Relaxed structures from a DFT study of Mn substituting for Ru at the Σ3 (112)[1-10] symmetric tilt grain boundary in CsCl-type RuAl

They can include metastable forms and reference structures, such as a clean host or a free molecule. Learned potentials proposed many of the starting structures, and made any amorphous part.

A periodic cell (Al64MnRu63, net moment 2.8 μB), relaxed in r2SCAN:
128
Lattice="11.9321 0 0 0 11.9321 0 0 0 11.9321" pbc="T T T"
Ru 2.905 0 0.001
Ru 5.965 0 0.001
Ru 9.024 0 0
Mn 11.931 0 0
Ru 11.93 2.904 0
Ru 2.986 2.989 0.001
Ru 5.965 2.979 0
Ru 8.943 2.989 0
Ru 2.977 5.966 0.001
Ru 5.965 5.966 0.001
Ru 8.952 5.966 0
Ru 11.931 5.966 0.001
Ru 2.987 8.944 0.001
Ru 8.943 8.944 0
Ru 5.964 8.953 0.001
Ru 11.931 9.029 0.001
Al 1.539 1.541 1.541
Al 4.466 1.485 1.485
Al 7.464 1.485 1.485
Al 10.389 1.541 1.541
Al 1.482 4.466 1.485
Al 4.475 4.476 1.489
Al 7.454 4.477 1.489
Al 10.446 4.466 1.485
Al 1.482 7.466 1.485
Al 4.475 7.456 1.489
Al 7.454 7.456 1.489
Al 10.447 7.466 1.485
Al 1.539 10.392 1.542
Al 4.466 10.448 1.485
Al 7.464 10.447 1.485
Al 10.39 10.392 1.541
Ru 11.93 0.001 2.908
Ru 2.987 0 2.988
Ru 5.965 0 2.98
Ru 8.942 0 2.988
Ru 2.998 3 3
Ru 5.965 2.98 2.981
Ru 8.931 3.001 3
Ru 11.93 2.988 2.989
Ru 2.979 5.966 2.981
Ru 5.965 5.966 2.981
Ru 8.951 5.966 2.981
Ru 11.93 5.966 2.98
Ru 2.998 8.932 3
Ru 8.931 8.932 3
Ru 11.931 8.944 2.989
Ru 5.965 8.952 2.981
Al 1.483 1.485 4.467
Al 4.475 1.488 4.477
Al 7.455 1.488 4.477
Al 10.445 1.485 4.468
Al 1.487 4.476 4.477
Al 4.479 4.481 4.481
Al 7.45 4.481 4.481
Al 10.443 4.476 4.477
Al 1.487 7.456 4.477
Al 4.479 7.452 4.481
Al 7.45 7.452 4.481
Al 10.442 7.457 4.477
Al 1.483 10.448 4.467
Al 4.475 10.444 4.477
Al 7.455 10.444 4.477
Al 10.445 10.448 4.468
Ru 2.978 0 5.966
Ru 5.965 0 5.966
Ru 8.951 0 5.967
Ru 11.931 0 5.967
Ru 2.979 2.981 5.966
Ru 5.965 2.98 5.967
Ru 8.95 2.981 5.967
Ru 11.931 2.979 5.967
Ru 2.979 5.966 5.967
Ru 5.965 5.966 5.967
Ru 8.951 5.966 5.966
Ru 11.931 5.966 5.966
Ru 2.979 8.952 5.966
Ru 5.965 8.953 5.966
Ru 8.95 8.952 5.967
Ru 11.931 8.954 5.966
Al 1.484 1.485 7.465
Al 4.474 1.488 7.456
Al 7.454 1.488 7.456
Al 10.446 1.485 7.466
Al 1.487 4.476 7.456
Al 4.479 4.481 7.452
Al 7.45 4.481 7.452
Al 10.442 4.477 7.456
Al 1.486 7.457 7.456
Al 4.479 7.452 7.452
Al 7.45 7.452 7.452
Al 10.442 7.456 7.456
Al 1.484 10.448 7.465
Al 4.474 10.444 7.456
Al 7.454 10.444 7.456
Al 10.446 10.448 7.466
Ru 2.987 0.001 8.945
Ru 8.942 0 8.945
Ru 2.998 3 8.933
Ru 8.931 3.001 8.933
Ru 11.931 2.988 8.944
Ru 2.998 8.932 8.933
Ru 8.931 8.932 8.933
Ru 11.931 8.944 8.944
Ru -0.001 0 9.025
Ru 5.964 0 8.953
Ru 5.965 2.98 8.952
Ru 2.978 5.966 8.952
Ru 5.965 5.966 8.952
Ru 8.95 5.966 8.953
Ru 11.931 5.966 8.953
Ru 5.964 8.953 8.952
Al 1.539 1.541 10.392
Al 4.465 1.485 10.448
Al 7.463 1.485 10.448
Al 10.39 1.54 10.391
Al 1.483 4.467 10.448
Al 4.475 4.477 10.444
Al 7.454 4.477 10.444
Al 10.447 4.467 10.448
Al 1.483 7.466 10.448
Al 4.475 7.456 10.444
Al 7.454 7.457 10.444
Al 10.447 7.466 10.448
Al 1.54 10.392 10.392
Al 4.465 10.448 10.448
Al 7.463 10.447 10.448
Al 10.39 10.392 10.392

A periodic cell (Al88MnRu87, net moment 4 μB), relaxed in r2SCAN with the first 24 atoms held:
176
Lattice="8.4373 5.1668 0 -8.4373 5.1668 0 0 0 27.0687" pbc="T T T"
Al 1.055 0.953 0
Ru -3.164 3.517 0
Ru 1.055 3.517 0
Ru 5.273 3.517 0
Al -3.164 6.119 0
Al 1.055 6.119 0
Al 5.273 6.119 0
Ru 1.055 8.684 0
Ru -5.273 5.135 1.256
Ru -1.054 5.135 1.256
Ru 3.164 5.135 1.256
Ru 7.382 5.135 1.256
Al -1.054 2.572 1.362
Al 3.164 2.572 1.362
Al -1.055 7.739 1.362
Al 3.164 7.739 1.362
Al -1.054 2.572 25.707
Al 3.164 2.572 25.707
Al -1.055 7.739 25.707
Al 3.164 7.739 25.707
Ru -5.273 5.135 25.813
Ru -1.054 5.135 25.813
Ru 3.164 5.135 25.813
Ru 7.382 5.135 25.813
Ru 1.053 1.687 2.456
Al -3.165 4.276 2.518
Al 1.053 4.276 2.515
Al 5.272 4.276 2.519
Ru -3.165 6.854 2.455
Ru 1.053 6.854 2.456
Ru 5.272 6.853 2.455
Al 1.054 9.442 2.515
Al -1.058 0.888 3.744
Ru -5.275 3.466 3.735
Ru -1.055 3.466 3.736
Ru 3.162 3.466 3.735
Al -5.274 6.055 3.745
Al -1.057 6.055 3.745
Al 3.164 6.055 3.745
Ru -1.055 8.632 3.735
Al -3.166 2.586 4.911
Al 1.054 2.589 4.921
Ru -7.385 5.18 4.926
Ru -3.165 5.182 4.933
Ru 1.055 5.18 4.926
Ru 5.273 5.179 4.934
Al -3.165 7.757 4.919
Al 1.053 7.755 4.921
Ru -1.056 1.763 6.167
Al -5.279 4.349 6.166
Al -1.05 4.349 6.167
Al 3.162 4.346 6.169
Ru -5.272 6.931 6.167
Ru -1.058 6.931 6.167
Ru 3.163 6.93 6.167
Al -1.053 9.513 6.169
Ru -3.164 3.464 7.344
Al 1.054 0.873 7.357
Ru 1.055 3.458 7.367
Ru 5.273 3.465 7.363
Al -3.164 6.05 7.376
Al 1.054 6.04 7.358
Al 5.273 6.046 7.368
Ru 1.055 8.625 7.366
Al -1.073 2.645 8.611
Al 3.172 2.633 8.613
Ru -5.275 5.212 8.598
Ru -1.054 5.211 8.598
Ru 3.164 5.21 8.601
Ru 7.382 5.21 8.601
Al -1.061 7.8 8.612
Al 3.183 7.811 8.611
Al -3.164 4.319 9.742
Ru 1.026 1.776 9.777
Al 5.273 4.329 9.791
Al 1.048 4.351 9.791
Ru 1.084 6.944 9.778
Ru 5.274 6.925 9.802
Al 1.062 9.518 9.791
Ru -3.164 6.892 9.859
Al -1.056 0.949 11.012
Al -5.348 6.143 10.962
Al -0.979 6.143 10.962
Al 3.166 6.115 11.011
Ru 3.151 3.531 11.071
Ru -5.234 3.571 11.116
Ru -1.095 3.572 11.116
Ru -1.041 8.699 11.07
Al -3.164 2.598 12.195
Al 1.037 2.652 12.164
Al 1.072 7.82 12.164
Al -3.164 7.906 12.179
Ru -7.386 5.254 12.284
Mn -3.164 5.311 12.279
Ru 1.056 5.253 12.285
Ru 5.273 5.254 12.277
Ru -1.052 1.651 13.535
Al 3.163 4.219 13.53
Ru -5.245 6.795 13.483
Ru -1.086 6.795 13.483
Ru 3.158 6.818 13.534
Al -1.055 9.386 13.53
Al -5.295 4.203 13.591
Al -1.036 4.202 13.591
Ru -3.166 5.116 14.799
Ru 5.271 5.147 14.8
Ru -7.394 5.153 14.804
Ru 1.062 5.153 14.804
Al -3.164 2.545 14.913
Al 1.07 2.542 14.891
Al -3.164 7.687 14.886
Al 1.04 7.708 14.891
Al -1.06 0.859 16.047
Ru -5.292 3.434 16.007
Ru -1.036 3.434 16.007
Ru 3.172 3.448 15.98
Al -5.27 6.02 16.024
Al -1.06 6.02 16.024
Al 3.167 6.026 16.047
Ru -1.062 8.614 15.98
Ru 1.062 1.672 17.269
Al 1.062 4.25 17.285
Al -3.163 4.252 17.26
Al 5.275 4.25 17.28
Ru -3.165 6.842 17.267
Ru 1.046 6.838 17.27
Ru 5.272 6.842 17.282
Al 1.049 9.417 17.285
Al 3.165 2.564 18.45
Al -1.058 7.731 18.45
Al -1.051 2.562 18.459
Ru -5.271 5.142 18.461
Ru -1.057 5.142 18.46
Ru 3.165 5.14 18.464
Ru 7.382 5.14 18.465
Al 3.158 7.729 18.459
Al 1.055 0.817 19.703
Ru -3.166 3.404 19.697
Ru 1.055 3.401 19.703
Ru 5.272 3.401 19.701
Al -3.164 5.985 19.701
Al 1.054 5.983 19.703
Al 5.273 5.983 19.709
Ru 1.051 8.567 19.703
Ru -1.055 1.713 20.9
Al -5.275 4.298 20.896
Al -1.057 4.298 20.895
Al 3.163 4.299 20.897
Ru -5.274 6.88 20.898
Ru -1.055 6.88 20.898
Ru 3.163 6.88 20.9
Al -1.058 9.465 20.898
Al 1.054 2.549 22.148
Al -3.165 2.551 22.145
Ru -7.385 5.141 22.137
Ru -3.166 5.141 22.136
Ru 1.052 5.141 22.137
Ru 5.271 5.14 22.139
Al -3.165 7.717 22.147
Al 1.054 7.716 22.149
Al -1.057 0.861 23.323
Ru -5.274 3.439 23.33
Ru -1.056 3.438 23.329
Ru 3.163 3.438 23.33
Al -5.276 6.027 23.322
Al -1.058 6.027 23.323
Al 3.161 6.027 23.323
Ru -1.056 8.604 23.33
Ru 1.053 1.669 24.613
Al -3.164 4.258 24.551
Al 1.054 4.257 24.551
Al 5.273 4.257 24.552
Ru -3.166 6.836 24.613
Ru 1.052 6.836 24.614
Ru 5.271 6.836 24.613
Al 1.054 9.424 24.551

A periodic cell (Al88MnRu87, net moment 3.1 μB), relaxed in r2SCAN with the first 24 atoms held:
176
Lattice="8.4373 5.1668 0 -8.4373 5.1668 0 0 0 27.0687" pbc="T T T"
Al 1.055 0.953 0
Ru -3.164 3.517 0
Ru 1.055 3.517 0
Ru 5.273 3.517 0
Al -3.164 6.119 0
Al 1.055 6.119 0
Al 5.273 6.119 0
Ru 1.055 8.684 0
Ru -5.273 5.135 1.256
Ru -1.054 5.135 1.256
Ru 3.164 5.135 1.256
Ru 7.382 5.135 1.256
Al -1.054 2.572 1.362
Al 3.164 2.572 1.362
Al -1.055 7.739 1.362
Al 3.164 7.739 1.362
Al -1.054 2.572 25.707
Al 3.164 2.572 25.707
Al -1.055 7.739 25.707
Al 3.164 7.739 25.707
Ru -5.273 5.135 25.813
Ru -1.054 5.135 25.813
Ru 3.164 5.135 25.813
Ru 7.382 5.135 25.813
Ru 1.053 1.677 2.455
Al -3.163 4.266 2.517
Al 1.051 4.265 2.516
Al 5.272 4.266 2.518
Ru -3.168 6.845 2.456
Ru 1.055 6.845 2.456
Ru 5.272 6.844 2.456
Al 1.053 9.432 2.517
Al -1.057 0.871 3.746
Ru -5.273 3.45 3.735
Ru -1.055 3.445 3.74
Ru 3.161 3.45 3.735
Al -5.277 6.038 3.746
Al -1.057 6.031 3.728
Al 3.164 6.038 3.746
Ru -1.056 8.616 3.741
Al -3.165 2.565 4.921
Al 1.053 2.564 4.922
Ru -7.386 5.157 4.931
Ru -3.165 5.157 4.93
Ru 1.055 5.156 4.929
Ru 5.275 5.157 4.932
Al -3.173 7.734 4.92
Al 1.061 7.734 4.92
Ru -1.055 6.891 6.135
Ru -1.056 1.726 6.169
Al -5.273 4.313 6.166
Al -1.055 4.31 6.17
Al 3.163 4.313 6.166
Ru -5.277 6.894 6.171
Ru 3.167 6.894 6.171
Al -1.055 9.483 6.185
Al 1.047 0.835 7.373
Ru -3.165 3.423 7.364
Ru 1.057 3.423 7.364
Ru 5.268 3.428 7.362
Al -3.15 6.016 7.364
Al 1.04 6.016 7.364
Al 5.281 6.002 7.373
Ru 1.061 8.594 7.363
Al -1.054 7.722 8.527
Al -1.054 2.577 8.611
Al 3.17 2.595 8.618
Ru -5.247 5.18 8.59
Ru -1.055 5.158 8.6
Ru 3.138 5.179 8.59
Al 3.159 7.762 8.618
Ru 7.383 5.119 8.674
Ru 1.059 1.712 9.795
Al -3.16 4.292 9.787
Al 1.052 4.292 9.787
Al 5.199 4.309 9.755
Ru -3.119 6.912 9.826
Ru 1.01 6.913 9.826
Ru 5.269 6.878 9.796
Al 1.13 9.475 9.755
Al -1.055 0.972 11.02
Al -5.28 6.049 11.021
Al -1.054 5.991 11.025
Al 3.171 6.049 11.021
Ru -5.261 3.475 11.08
Ru -1.055 3.485 11.081
Ru 3.153 3.475 11.079
Mn -1.055 8.659 11.068
Al -3.161 2.562 12.179
Al 1.051 2.563 12.179
Ru -7.453 5.126 12.227
Ru 5.343 5.125 12.228
Al -3.234 7.713 12.214
Al 1.123 7.714 12.213
Ru -3.168 5.176 12.276
Ru 1.057 5.177 12.276
Ru -1.056 1.672 13.54
Al -5.3 4.226 13.527
Al 3.186 4.226 13.527
Al -1.056 4.253 13.54
Ru -5.305 6.816 13.543
Ru 3.191 6.816 13.543
Ru -1.057 6.893 13.493
Al -1.056 9.438 13.629
Ru -7.377 5.225 14.812
Ru -3.176 5.224 14.79
Ru 1.06 5.225 14.79
Ru 5.262 5.224 14.812
Al -3.158 2.621 14.898
Al 1.049 2.622 14.898
Al -3.172 7.79 14.904
Al 1.064 7.791 14.903
Ru -5.263 3.507 15.992
Ru -1.054 3.509 15.988
Ru 3.156 3.507 15.992
Al -1.057 6.078 16.034
Ru -1.054 8.651 16.015
Al -1.056 0.91 16.052
Al -5.277 6.086 16.064
Al 3.164 6.086 16.064
Ru 1.049 1.734 17.277
Al -3.16 4.31 17.281
Al 1.054 4.31 17.281
Al 5.271 4.312 17.274
Ru -3.163 6.897 17.274
Ru 1.051 6.897 17.274
Ru 5.276 6.9 17.277
Al 1.061 9.479 17.274
Al -1.056 2.614 18.458
Al 3.162 2.61 18.455
Ru -5.272 5.186 18.471
Ru -1.054 5.189 18.464
Ru 3.164 5.186 18.471
Ru 7.383 5.186 18.466
Al -1.056 7.775 18.469
Al 3.162 7.777 18.455
Al 1.055 0.857 19.706
Ru -3.166 3.442 19.704
Ru 1.053 3.442 19.704
Ru 5.27 3.442 19.702
Al -3.163 6.024 19.708
Al 1.055 6.024 19.708
Al 5.274 6.023 19.706
Ru 1.054 8.609 19.702
Ru -1.055 1.745 20.901
Al -5.276 4.33 20.902
Al -1.057 4.33 20.899
Al 3.162 4.33 20.902
Ru -5.274 6.912 20.901
Ru -1.054 6.911 20.905
Ru 3.164 6.912 20.901
Al -1.057 9.495 20.899
Al -3.164 2.575 22.15
Al 1.055 2.575 22.149
Ru -7.385 5.166 22.139
Ru -3.166 5.166 22.14
Ru 1.052 5.166 22.14
Ru 5.271 5.165 22.139
Al -3.164 7.742 22.148
Al 1.055 7.742 22.148
Al -1.058 0.878 23.324
Ru -5.274 3.456 23.333
Ru -1.055 3.455 23.332
Ru 3.163 3.455 23.333
Al -5.276 6.045 23.324
Al -1.058 6.044 23.326
Al 3.161 6.045 23.324
Ru -1.055 8.622 23.332
Ru 1.053 1.679 24.614
Al -3.164 4.269 24.553
Al 1.054 4.269 24.553
Al 5.273 4.269 24.552
Ru -3.166 6.847 24.614
Ru 1.053 6.847 24.614
Ru 5.272 6.846 24.615
Al 1.054 9.436 24.552

A periodic cell (Al88MnRu87, net moment 5.3 μB), relaxed in r2SCAN with the first 24 atoms held:
176
Lattice="8.4373 5.1668 0 -8.4373 5.1668 0 0 0 27.0687" pbc="T T T"
Al 1.055 0.953 0
Ru -3.164 3.517 0
Ru 1.055 3.517 0
Ru 5.273 3.517 0
Al -3.164 6.119 0
Al 1.055 6.119 0
Al 5.273 6.119 0
Ru 1.055 8.684 0
Ru -5.273 5.135 1.256
Ru -1.054 5.135 1.256
Ru 3.164 5.135 1.256
Ru 7.382 5.135 1.256
Al -1.054 2.572 1.362
Al 3.164 2.572 1.362
Al -1.055 7.739 1.362
Al 3.164 7.739 1.362
Al -1.054 2.572 25.707
Al 3.164 2.572 25.707
Al -1.055 7.739 25.707
Al 3.164 7.739 25.707
Ru -5.273 5.135 25.813
Ru -1.054 5.135 25.813
Ru 3.164 5.135 25.813
Ru 7.382 5.135 25.813
Ru 1.053 1.679 2.454
Al -3.166 4.267 2.514
Al 1.054 4.267 2.514
Al 5.272 4.267 2.516
Ru -3.165 6.845 2.455
Ru 1.053 6.846 2.454
Ru 5.271 6.845 2.455
Al 1.053 9.434 2.515
Al -1.057 0.875 3.744
Ru -5.275 3.453 3.736
Ru -1.057 3.451 3.733
Ru 3.162 3.453 3.736
Al -5.276 6.042 3.741
Al -1.056 6.042 3.744
Al 3.163 6.042 3.741
Ru -1.056 8.62 3.736
Al -3.163 2.57 4.917
Al 1.05 2.57 4.917
Ru -7.384 5.161 4.928
Ru -3.167 5.162 4.926
Ru 1.056 5.162 4.926
Ru 5.273 5.161 4.928
Al -3.166 7.738 4.918
Al 1.053 7.737 4.919
Ru -1.056 1.734 6.167
Al -5.276 4.322 6.167
Al -1.055 4.318 6.153
Al 3.164 4.323 6.166
Ru -5.277 6.905 6.161
Ru -1.057 6.905 6.165
Ru 3.165 6.905 6.162
Al -1.056 9.489 6.168
Al 1.053 0.847 7.363
Ru -3.163 3.433 7.359
Ru 1.054 3.432 7.36
Ru 5.274 3.434 7.363
Al -3.171 6.017 7.354
Al 1.059 6.017 7.354
Al 5.273 6.014 7.363
Ru 1.053 8.601 7.363
Al -1.054 2.593 8.609
Al 3.158 2.599 8.604
Ru -5.274 5.175 8.596
Ru -1.055 5.171 8.57
Ru 3.164 5.174 8.596
Ru 7.382 5.166 8.607
Al -1.054 7.763 8.613
Al 3.171 7.767 8.604
Ru 1.051 1.716 9.793
Al -3.149 4.302 9.779
Al 1.041 4.302 9.779
Al 5.275 4.295 9.79
Ru -3.169 6.888 9.782
Ru 1.061 6.888 9.782
Ru 5.278 6.883 9.793
Al 1.054 9.461 9.79
Al -1.053 6.039 10.946
Al -1.054 0.882 11.022
Al -5.275 6.08 11.012
Al 3.168 6.08 11.012
Ru -5.242 3.509 11.056
Ru -1.054 3.485 11.073
Ru 3.133 3.509 11.056
Ru -1.054 8.6 11.139
Al -3.24 7.784 12.128
Al 1.131 7.783 12.127
Al -3.162 2.592 12.174
Al 1.052 2.591 12.174
Ru -7.372 5.195 12.268
Ru -3.13 5.224 12.282
Ru 1.022 5.223 12.282
Ru 5.262 5.195 12.267
Ru -1.056 1.663 13.534
Al -1.056 4.149 13.533
Al -5.26 4.245 13.534
Al 3.151 4.245 13.534
Ru -5.274 6.846 13.534
Mn -1.055 6.794 13.535
Ru 3.16 6.846 13.534
Al -1.056 9.486 13.533
Ru -7.373 5.2 14.799
Ru -3.131 5.23 14.784
Ru 1.019 5.231 14.782
Ru 5.261 5.2 14.8
Al -3.162 2.597 14.892
Al 1.052 2.597 14.893
Al -3.24 7.789 14.939
Al 1.132 7.789 14.939
Ru -1.054 8.603 15.927
Al -1.055 0.886 16.047
Ru -5.242 3.513 16.01
Ru -1.054 3.489 15.993
Ru 3.133 3.513 16.01
Al -1.055 6.043 16.122
Al -5.277 6.084 16.056
Al 3.167 6.084 16.055
Ru 1.05 1.72 17.274
Al -3.149 4.306 17.288
Al 1.041 4.307 17.287
Al 5.276 4.299 17.277
Ru -3.171 6.892 17.285
Ru 1.06 6.892 17.285
Ru 5.277 6.887 17.274
Al 1.055 9.465 17.277
Al -1.056 2.596 18.459
Al 3.156 2.603 18.464
Ru -5.273 5.178 18.471
Ru -1.054 5.174 18.497
Ru 3.164 5.177 18.471
Ru 7.383 5.17 18.461
Al -1.056 7.767 18.454
Al 3.169 7.77 18.463
Al 1.054 0.849 19.704
Ru -3.164 3.435 19.708
Ru 1.051 3.434 19.707
Ru 5.273 3.436 19.705
Al -3.17 6.019 19.714
Al 1.061 6.019 19.714
Al 5.274 6.016 19.704
Ru 1.051 8.603 19.705
Ru -1.055 1.736 20.902
Al -5.277 4.324 20.901
Al -1.057 4.32 20.916
Al 3.163 4.324 20.901
Ru -5.276 6.907 20.907
Ru -1.055 6.907 20.903
Ru 3.166 6.907 20.907
Al -1.057 9.491 20.9
Ru -7.385 5.162 22.141
Ru -3.169 5.162 22.143
Ru 1.054 5.163 22.143
Ru 5.271 5.162 22.14
Al -3.165 7.738 22.15
Al 1.055 7.738 22.15
Al -3.162 2.571 22.151
Al 1.052 2.571 22.151
Al -1.058 0.875 23.324
Ru -5.274 3.453 23.333
Ru -1.056 3.451 23.336
Ru 3.163 3.453 23.333
Al -5.278 6.042 23.327
Al -1.058 6.042 23.325
Al 3.162 6.042 23.327
Ru -1.056 8.619 23.333
Ru 1.052 1.678 24.615
Al -3.165 4.267 24.554
Al 1.054 4.267 24.554
Al 5.273 4.267 24.553
Ru -3.165 6.845 24.615
Ru 1.052 6.845 24.615
Ru 5.271 6.845 24.615
Al 1.054 9.434 24.553

A slab (Al88MnRu87, net moment 8.4 μB), relaxed in r2SCAN with the first 24 atoms held:
176
Lattice="8.4373 5.1668 0 -8.4373 5.1668 0 0 0 38.54" pbc="T T F"
Al -1.054 2.571 17.3
Al 3.165 2.571 17.3
Al -1.054 7.738 17.3
Al 3.165 7.738 17.3
Ru -5.272 5.135 17.399
Ru -1.054 5.135 17.399
Ru 3.165 5.136 17.399
Ru 7.383 5.135 17.399
Al 1.055 0.956 18.665
Ru -3.163 3.521 18.657
Ru 1.055 3.522 18.657
Ru 5.274 3.521 18.657
Al -3.163 6.123 18.665
Al 1.055 6.123 18.665
Al 5.274 6.123 18.665
Ru 1.055 8.688 18.657
Ru -5.272 5.139 19.915
Ru -1.054 5.139 19.915
Ru 3.165 5.139 19.915
Ru 7.383 5.139 19.915
Al -1.054 2.576 20.02
Al 3.165 2.576 20.02
Al -1.054 7.743 20.02
Al 3.165 7.743 20.02
Al 1.009 2.395 6.474
Ru -3.161 5.277 6.451
Al 1.099 7.561 6.475
Al -3.164 2.796 6.585
Ru -7.404 5.021 6.577
Ru 1.081 5.02 6.577
Al -3.164 7.823 6.593
Ru -5.321 3.515 7.538
Ru -1.008 3.514 7.538
Ru 3.086 3.495 7.543
Ru -0.977 8.663 7.545
Al -1.079 0.932 7.662
Al -5.228 6.078 7.66
Al -1.095 6.077 7.66
Al 3.191 6.1 7.663
Al 5.274 4.335 8.793
Al -3.163 4.365 8.841
Ru 5.274 6.921 8.823
Ru 1.06 1.682 8.863
Ru 1.053 6.849 8.863
Ru -3.162 6.942 8.902
Al 1.042 4.27 8.953
Al 1.067 9.437 8.954
Al -1.041 2.605 10.024
Al 3.152 2.611 10.036
Ru 3.186 5.179 10.041
Ru 7.361 5.18 10.042
Al -1.039 7.778 10.036
Al 3.153 7.771 10.025
Ru -5.266 5.18 10.079
Ru -1.061 5.181 10.08
Al 1.042 0.841 11.295
Ru -3.164 3.447 11.269
Ru 1.052 3.42 11.306
Ru 5.274 3.453 11.259
Al -3.163 6.031 11.307
Al 1.069 6.008 11.295
Al 5.274 6.029 11.286
Ru 1.057 8.587 11.306
Ru -1.06 1.731 12.48
Al -5.269 4.312 12.501
Al -1.059 4.312 12.501
Al 3.17 4.319 12.483
Ru -5.279 6.896 12.482
Ru -1.048 6.897 12.483
Ru 3.17 6.898 12.481
Al -1.06 9.486 12.484
Al -3.164 2.574 13.726
Al 1.05 2.562 13.744
Ru -7.386 5.154 13.729
Ru -3.165 5.161 13.728
Ru 1.057 5.154 13.729
Ru 5.273 5.16 13.726
Al -3.163 7.738 13.719
Al 1.059 7.729 13.744
Al -1.056 0.874 14.909
Ru -5.274 3.448 14.926
Ru -1.054 3.449 14.926
Ru 3.166 3.449 14.917
Al -5.276 6.039 14.91
Al -1.055 6.04 14.909
Al 3.163 6.04 14.909
Ru -1.056 8.617 14.917
Al -3.165 4.267 16.14
Al 1.057 4.267 16.141
Al 5.273 4.265 16.14
Al 1.052 9.434 16.141
Ru 1.054 1.68 16.207
Ru -3.165 6.844 16.199
Ru 1.054 6.847 16.207
Ru 5.272 6.846 16.204
Ru 1.054 1.69 21.119
Ru -3.165 6.856 21.118
Ru 1.054 6.856 21.119
Ru 5.272 6.856 21.119
Al -3.164 4.276 21.176
Al 1.055 4.277 21.177
Al 5.273 4.277 21.177
Al 1.054 9.444 21.177
Al -1.057 0.877 22.401
Ru -5.274 3.457 22.394
Ru -1.055 3.457 22.394
Ru 3.163 3.458 22.396
Al -5.275 6.045 22.401
Al -1.056 6.044 22.401
Al 3.163 6.043 22.4
Ru -1.054 8.625 22.396
Al -3.163 2.583 23.59
Al 1.054 2.585 23.593
Ru -7.383 5.173 23.595
Ru -3.165 5.17 23.592
Ru 1.055 5.173 23.595
Ru 5.273 5.172 23.597
Al -3.164 7.748 23.588
Al 1.056 7.752 23.594
Ru -1.056 1.735 24.825
Al -5.274 4.318 24.82
Al -1.054 4.318 24.82
Al 3.162 4.319 24.826
Ru -5.275 6.903 24.825
Ru -1.052 6.903 24.825
Ru 3.167 6.902 24.824
Al -1.052 9.486 24.826
Al 1.053 0.864 26.034
Ru -3.163 3.443 26.046
Ru 5.274 3.441 26.041
Al -3.163 6.025 26.022
Al 1.058 6.031 26.034
Al 5.274 6.026 26.038
Ru 1.053 3.445 26.051
Ru 1.057 8.612 26.051
Ru -5.272 5.169 27.245
Ru -1.053 5.169 27.245
Al -1.056 2.587 27.254
Al 3.16 2.592 27.256
Ru 3.16 5.167 27.259
Ru 7.39 5.167 27.26
Al -1.048 7.759 27.256
Al 3.167 7.754 27.253
Ru -3.163 6.907 28.449
Ru 1.051 1.743 28.474
Al -3.162 4.339 28.501
Al 1.05 4.339 28.519
Al 5.275 4.322 28.475
Ru 1.06 6.91 28.474
Ru 5.274 6.906 28.475
Al 1.063 9.506 28.518
Al -5.267 6.029 29.62
Al -1.06 6.031 29.62
Al -1.048 0.863 29.657
Ru -5.253 3.46 29.676
Ru -1.073 3.461 29.676
Ru 3.161 3.457 29.691
Al 3.158 6.028 29.657
Ru -1.05 8.625 29.69
Al -3.162 2.651 30.908
Al 1.045 2.693 30.884
Al -3.161 7.827 30.865
Al 1.066 7.86 30.884
Ru 5.273 5.212 30.96
Ru -7.34 5.281 31.028
Ru -3.165 5.298 31.002
Ru 1.011 5.281 31.028
Ru -1.042 1.651 32.049
Ru -5.285 6.799 31.996
Ru -1.041 6.798 31.997
Ru 3.156 6.817 32.048
Al -5.237 4.184 32.056
Al -1.093 4.185 32.057
Al 3.146 4.242 32.065
Al -1.038 9.408 32.065
Mn 5.276 6.249 33.257
